Relaxed crystal structures

MgVS2 (P4/mmm), relaxed in r2SCAN+rVV10:
{"group": "P4/mmm", "cell": {"a": 3.618, "c": 5.114}, "sites": [["V", "1a", 0, 0, 0], ["Mg", "1d", 0.5, 0.5, 0.5], ["S", "1c", 0.5, 0.5, 0], ["S", "1b", 0, 0, 0.5]]}

Al2VSe2S2 (P-3m1), relaxed in r2SCAN+rVV10:
{"group": "P-3m1", "cell": {"a": 3.714, "c": 12.523}, "sites": [["V", "1b", 0, 0, 0.5], ["Al", "2d", "1/3", "2/3", 0.2028], ["Se", "2d", "1/3", "2/3", 0.3861], ["S", "2d", "1/3", "2/3", 0.8715]]}

Mg3VSe4 (Pm-3m), relaxed in r2SCAN+rVV10:
{"group": "Pm-3m", "cell": {"a": 5.421}, "sites": [["V", "1a", 0, 0, 0], ["Mg", "3c", 0, 0.5, 0.5], ["Se", "3d", 0.5, 0, 0], ["Se", "1b", 0.5, 0.5, 0.5]]}

Mg3VS4 (P-6m2), relaxed in r2SCAN+rVV10:
{"group": "P-6m2", "cell": {"a": 3.633, "c": 23.831}, "sites": [["S", "1a", 0, 0, 0], ["V", "2h", "1/3", "2/3", 0.0585], ["S", "2i", "2/3", "1/3", 0.1197], ["Mg", "2g", 0, 0, 0.1831], ["S", "2h", "1/3", "2/3", 0.2462], ["Mg", "2i", "2/3", "1/3", 0.3094], ["S", "2g", 0, 0, 0.3726], ["Mg", "2h", "1/3", "2/3", 0.4355], ["S", "1f", "2/3", "1/3", 0.5]]}

Mg3VS4 (P63/mmc), relaxed in r2SCAN+rVV10:
{"group": "P6_3/mmc", "cell": {"a": 7.23, "c": 6.041}, "sites": [["V", "2a", 0, 0, 0], ["Mg", "6g", 0.5, 0, 0], ["S", "6h", 0.1643, 0.3286, 0.25], ["S", "2d", "1/3", "2/3", 0.75]]}
